Relaxed surfaces of TiCo2Si (Pnma)

Miller indices refer to the conventional cell with roughly a = 6.4 Å, b = 6.1 Å, c = 4.8 Å. A slab's termination, or an adsorbate's site, needn't be the most stable one. Unless it was free, the lattice is the bulk crystal's, which may come from another functional.

A (110) slab (24 Co, 12 Si and 12 Ti atoms, net moment 0.7 μB), relaxed in r2SCAN:
48
Lattice="4.8515 0 0 0 8.9752 0 0 0 26.9092" pbc="T T F"
Si 4.38 8.072 7.122
Co 3.179 0.887 7.647
Ti 4.36 3.421 7.919
Si 1.942 2.714 7.968
Co 4.509 5.988 7.951
Co 1.747 4.99 8.135
Ti 1.871 7.722 8.17
Co 0.638 0.919 8.255
Co 4.313 8.09 9.481
Si 3.164 6.165 9.723
Co 3.003 3.887 9.858
Co 0.673 2.899 9.984
Ti 3.146 1.363 10.052
Ti 0.742 5.587 10.397
Si 0.691 0.674 10.571
Co 1.989 7.838 10.629
Si 4.269 3.739 11.693
Co 2.966 5.574 11.882
Ti 4.195 7.932 12.101
Co 4.442 1.609 12.327
Ti 1.823 3.169 12.413
Co 1.952 0.601 12.471
Si 1.762 7.281 12.789
Co 0.525 5.405 12.914
Co 4.326 3.57 13.995
Si 3.089 1.694 14.12
Co 2.9 8.374 14.438
Ti 3.028 5.807 14.496
Co 0.41 7.366 14.583
Ti 0.656 1.043 14.808
Co 1.886 3.401 15.027
Si 0.583 5.236 15.216
Co 2.863 1.137 16.28
Si 4.16 8.301 16.338
Ti 4.109 3.388 16.512
Co 4.179 6.076 16.926
Ti 1.706 7.612 16.857
Co 1.848 5.088 17.051
Si 1.687 2.811 17.186
Co 0.539 0.885 17.428
Ti 2.98 1.253 18.739
Co 4.214 8.056 18.654
Co 3.104 3.985 18.774
Si 2.91 6.261 18.941
Co 0.342 2.987 18.959
Ti 0.491 5.555 18.99
Co 1.672 8.088 19.262
Si 0.471 0.904 19.787

A (120) slab (32 Co, 16 Si and 16 Ti atoms, net moment 7.2 μB), relaxed in r2SCAN:
64
Lattice="4.8515 0 0 0 14.0429 0 0 0 26.0304" pbc="T T F"
Ti 1.688 0.769 7.838
Co 3.144 2.676 7.845
Si 3.095 8.132 8.051
Co 0.82 8.9 8.126
Co 2.736 10.376 8.176
Si 3.162 12.639 8.307
Co 0.498 2.679 8.475
Co 4.175 0.574 8.733
Si 1.876 4.398 8.786
Ti 4.288 5.183 9.101
Ti 0.742 11.888 9.099
Co 1.886 6.644 9.286
Co 4.521 7.486 9.632
Si 4.231 9.776 9.813
Co 1.982 13.825 9.927
Ti 3.046 2.373 10.249
Si 0.615 1.485 10.403
Co 2.911 11.511 10.397
Ti 1.808 9.088 10.49
Co 0.539 3.775 10.761
Co 2.823 4.742 10.943
Si 3.085 6.949 11.265
Co 0.445 11.038 11.356
Ti 4.15 13.537 11.527
Ti 0.674 6.194 11.811
Co 4.43 8.669 11.84
Si 1.757 12.735 11.929
Co 1.929 0.934 12.193
Co 4.405 1.888 12.373
Si 4.161 4.116 12.657
Co 2.015 8.224 12.784
Ti 3.131 10.706 12.862
Ti 1.72 3.337 13.168
Co 2.836 5.819 13.246
Si 0.69 9.927 13.374
Co 0.446 12.155 13.657
Co 2.922 13.108 13.837
Si 3.095 1.308 14.101
Co 0.422 5.373 14.19
Ti 4.177 7.848 14.219
Ti 0.702 0.506 14.503
Co 4.406 3.005 14.674
Si 1.767 7.094 14.765
Co 2.028 9.301 15.088
Co 4.313 10.268 15.27
Ti 3.044 4.955 15.54
Co 1.94 2.532 15.634
Si 4.237 12.558 15.627
Ti 1.806 11.67 15.781
Co 2.869 0.218 16.104
Si 0.621 4.267 16.217
Co 0.331 6.557 16.399
Co 2.965 7.399 16.744
Ti 4.109 2.155 16.931
Ti 0.564 8.86 16.93
Si 2.975 9.645 17.245
Co 0.676 13.469 17.297
Co 4.353 11.364 17.556
Si 1.689 1.404 17.723
Co 2.116 3.667 17.854
Co 4.031 5.143 17.904
Si 1.756 5.911 17.98
Co 1.708 11.367 18.185
Ti 3.163 13.274 18.193

A (210) slab (32 Co, 16 Si and 16 Ti atoms, net moment 3.2 μB), relaxed in r2SCAN:
64
Lattice="4.8515 0 0 0 14.3377 0 0 0 25.4758" pbc="T T F"
Co 1.296 0.382 7.723
Co 1.13 7.551 7.723
Si 0.79 5.392 8.104
Ti 3.236 6.171 8.055
Si 1.636 12.561 8.104
Ti 4.041 13.34 8.055
Si 3.111 1.7 8.288
Co 4.358 3.554 8.319
Si 4.166 8.869 8.288
Co 2.919 10.723 8.319
Co 2.068 3.805 8.909
Co 0.358 10.974 8.909
Ti 0.707 1.735 9.585
Ti 1.718 8.904 9.585
Co 4.533 7.05 9.716
Co 2.744 14.219 9.716
Co 1.93 6.162 10.072
Co 0.496 13.331 10.072
Ti 4.258 4.646 10.502
Ti 3.019 11.815 10.502
Co 3.054 2.273 10.606
Co 4.223 9.442 10.606
Si 1.836 4.09 11.177
Si 0.59 11.259 11.177
Si 4.151 0.449 11.393
Si 3.126 7.618 11.393
Co 0.486 2.395 11.862
Co 1.94 9.563 11.862
Ti 1.699 0.144 12.329
Ti 0.727 7.313 12.329
Co 2.929 5.588 12.524
Co 4.348 12.757 12.524
Co 0.504 4.681 12.952
Co 1.922 11.85 12.952
Ti 3.152 2.957 13.147
Ti 4.125 10.126 13.147
Co 4.365 0.706 13.614
Co 2.912 7.875 13.614
Si 0.7 2.652 14.083
Si 1.726 9.821 14.083
Si 4.261 6.18 14.299
Si 3.016 13.349 14.299
Co 1.797 0.828 14.869
Co 0.628 7.997 14.869
Ti 1.832 5.624 14.974
Ti 0.593 12.793 14.974
Co 4.356 4.108 15.404
Co 2.921 11.276 15.404
Co 2.108 3.22 15.76
Co 0.318 10.389 15.76
Ti 4.144 1.366 15.891
Ti 3.133 8.535 15.891
Co 4.493 6.465 16.566
Co 2.784 13.634 16.566
Si 1.741 1.401 17.188
Co 1.932 6.715 17.156
Si 0.685 8.57 17.188
Co 0.493 13.884 17.156
Ti 0.81 4.099 17.421
Si 3.216 4.878 17.371
Ti 1.615 11.268 17.421
Si 4.061 12.047 17.371
Co 3.556 2.719 17.753
Co 3.722 9.888 17.753
